Relaxed surfaces of Mn2B (Fddd)

Miller indices refer to the conventional cell with roughly a = 4.2 Å, b = 7.3 Å, c = 14.6 Å. A slab's termination, or an adsorbate's site, needn't be the most stable one. Unless it was free, the lattice is the bulk crystal's, which may come from another functional.

A (101) slab with H added as an adsorbate (20 B, 1 H and 40 Mn atoms, net moment 0.5 μB), relaxed in r2SCAN with the first 32 atoms held:
61
Lattice="7.2735 0 0 0 7.5718 0 0 0 23.2605" pbc="T T F"
Mn 4.625 3.062 5.892
Mn 2.647 6.848 5.893
B 0.729 3.578 6.008
B 6.543 7.364 6.008
Mn 2.156 1.949 6.289
Mn 5.117 5.735 6.288
Mn 6.946 1.828 6.426
Mn 0.328 5.614 6.426
Mn 4.624 0.683 6.643
Mn 2.649 4.469 6.644
B 0.797 0.133 6.759
B 6.475 3.919 6.759
B 2.8 0.446 7.889
B 4.475 4.231 7.888
Mn 0.939 3.6 8.114
Mn 6.334 7.386 8.114
Mn 3.321 2.461 8.39
Mn 5.768 2.494 8.376
Mn 3.953 6.246 8.39
Mn 1.505 6.28 8.375
Mn 0.917 1.297 8.684
Mn 6.357 5.083 8.684
B 4.524 0.712 8.876
B 2.749 4.498 8.876
B 6.374 0.996 9.899
B 0.9 4.782 9.899
Mn 2.725 0.379 10.067
Mn 4.549 4.165 10.067
Mn 2.14 3.031 10.38
Mn 6.947 3.031 10.38
Mn 0.327 6.817 10.38
Mn 5.134 6.817 10.38
Mn 4.552 1.895 10.693
Mn 2.722 5.688 10.678
B 0.9 1.28 10.867
B 6.373 5.065 10.864
B 2.747 1.558 11.881
B 4.522 5.346 11.882
Mn 6.357 0.981 12.09
Mn 0.921 4.773 12.086
Mn 3.324 3.589 12.356
Mn 5.77 3.572 12.397
Mn 1.501 7.352 12.395
Mn 3.953 7.381 12.367
Mn 6.324 6.243 12.646
Mn 0.946 2.471 12.652
B 2.81 5.606 12.826
B 4.458 1.826 12.857
B 6.498 2.146 14.035
B 0.779 5.927 14.041
Mn 2.649 1.581 14.104
Mn 4.603 5.365 14.11
Mn 0.332 0.437 14.363
Mn 6.94 4.229 14.351
Mn 5.121 0.341 14.461
Mn 2.15 4.133 14.452
B 6.495 6.253 14.743
B 0.766 2.492 14.752
Mn 4.625 2.987 14.841
Mn 2.66 6.784 14.837
H 3.417 5.053 15.408

A (101) slab with Cl added as an adsorbate (20 B, 1 Cl and 40 Mn atoms, net moment 1.2 μB), relaxed in r2SCAN with the first 32 atoms held:
61
Lattice="7.2735 0 0 0 7.5718 0 0 0 23.2605" pbc="T T F"
Mn 4.625 3.062 5.892
Mn 2.647 6.848 5.893
B 0.729 3.578 6.008
B 6.543 7.364 6.008
Mn 2.156 1.949 6.289
Mn 5.117 5.735 6.288
Mn 6.946 1.828 6.426
Mn 0.328 5.614 6.426
Mn 4.624 0.683 6.643
Mn 2.649 4.469 6.644
B 0.797 0.133 6.759
B 6.475 3.919 6.759
B 2.8 0.446 7.889
B 4.475 4.231 7.888
Mn 0.939 3.6 8.114
Mn 6.334 7.386 8.114
Mn 3.321 2.461 8.39
Mn 5.768 2.494 8.376
Mn 3.953 6.246 8.39
Mn 1.505 6.28 8.375
Mn 0.917 1.297 8.684
Mn 6.357 5.083 8.684
B 4.524 0.712 8.876
B 2.749 4.498 8.876
B 6.374 0.996 9.899
B 0.9 4.782 9.899
Mn 2.725 0.379 10.067
Mn 4.549 4.165 10.067
Mn 2.14 3.031 10.38
Mn 6.947 3.031 10.38
Mn 0.327 6.817 10.38
Mn 5.134 6.817 10.38
Mn 4.55 1.902 10.689
Mn 2.725 5.68 10.697
B 0.902 1.28 10.864
B 6.366 5.066 10.868
B 2.755 1.562 11.884
B 4.545 5.347 11.866
Mn 6.349 0.989 12.085
Mn 0.909 4.762 12.068
Mn 3.325 3.607 12.378
Mn 5.775 3.565 12.39
Mn 1.508 7.362 12.38
Mn 3.948 7.377 12.37
Mn 0.953 2.459 12.65
Mn 6.333 6.262 12.648
B 4.472 1.815 12.862
B 2.758 5.634 12.892
B 6.487 2.146 13.995
B 0.838 5.921 14.012
Mn 2.628 1.613 14.117
Mn 4.625 5.347 14.089
Mn 0.356 0.448 14.323
Mn 6.958 4.235 14.342
Mn 5.193 0.308 14.434
Mn 2.16 4.135 14.486
B 6.563 6.235 14.731
B 0.717 2.509 14.759
Mn 4.667 3.01 14.829
Mn 2.683 6.779 14.863
Cl 3.888 1.022 16.274

A (101) slab (20 B and 40 Mn atoms), relaxed in r2SCAN with the first 32 atoms held:
60
Lattice="7.2735 0 0 0 7.5718 0 0 0 23.2605" pbc="T T F"
Mn 4.625 3.062 5.892
Mn 2.647 6.848 5.893
B 0.729 3.578 6.008
B 6.543 7.364 6.008
Mn 2.156 1.949 6.289
Mn 5.117 5.735 6.288
Mn 6.946 1.828 6.426
Mn 0.328 5.614 6.426
Mn 4.624 0.683 6.643
Mn 2.649 4.469 6.644
B 0.797 0.133 6.759
B 6.475 3.919 6.759
B 2.8 0.446 7.889
B 4.475 4.231 7.888
Mn 0.939 3.6 8.114
Mn 6.334 7.386 8.114
Mn 3.321 2.461 8.39
Mn 5.768 2.494 8.376
Mn 3.953 6.246 8.39
Mn 1.505 6.28 8.375
Mn 0.917 1.297 8.684
Mn 6.357 5.083 8.684
B 4.524 0.712 8.876
B 2.749 4.498 8.876
B 6.374 0.996 9.899
B 0.9 4.782 9.899
Mn 2.725 0.379 10.067
Mn 4.549 4.165 10.067
Mn 2.14 3.031 10.38
Mn 6.947 3.031 10.38
Mn 0.327 6.817 10.38
Mn 5.134 6.817 10.38
Mn 4.55 1.897 10.694
Mn 2.725 5.685 10.692
B 0.9 1.281 10.862
B 6.374 5.066 10.862
B 2.748 1.564 11.884
B 4.523 5.349 11.886
Mn 6.356 0.977 12.077
Mn 0.917 4.765 12.076
Mn 3.321 3.603 12.37
Mn 5.768 3.568 12.384
Mn 1.505 7.353 12.385
Mn 3.952 7.386 12.37
Mn 0.939 2.462 12.647
Mn 6.335 6.246 12.648
B 4.475 1.831 12.872
B 2.804 5.615 12.869
B 6.474 2.143 13.999
B 0.795 5.929 14.004
Mn 2.648 1.593 14.116
Mn 4.624 5.378 14.119
Mn 0.327 0.448 14.335
Mn 6.945 4.232 14.334
Mn 5.116 0.327 14.468
Mn 2.155 4.115 14.472
B 0.727 2.485 14.752
B 6.542 6.271 14.752
Mn 4.626 2.999 14.868
Mn 2.649 6.785 14.866
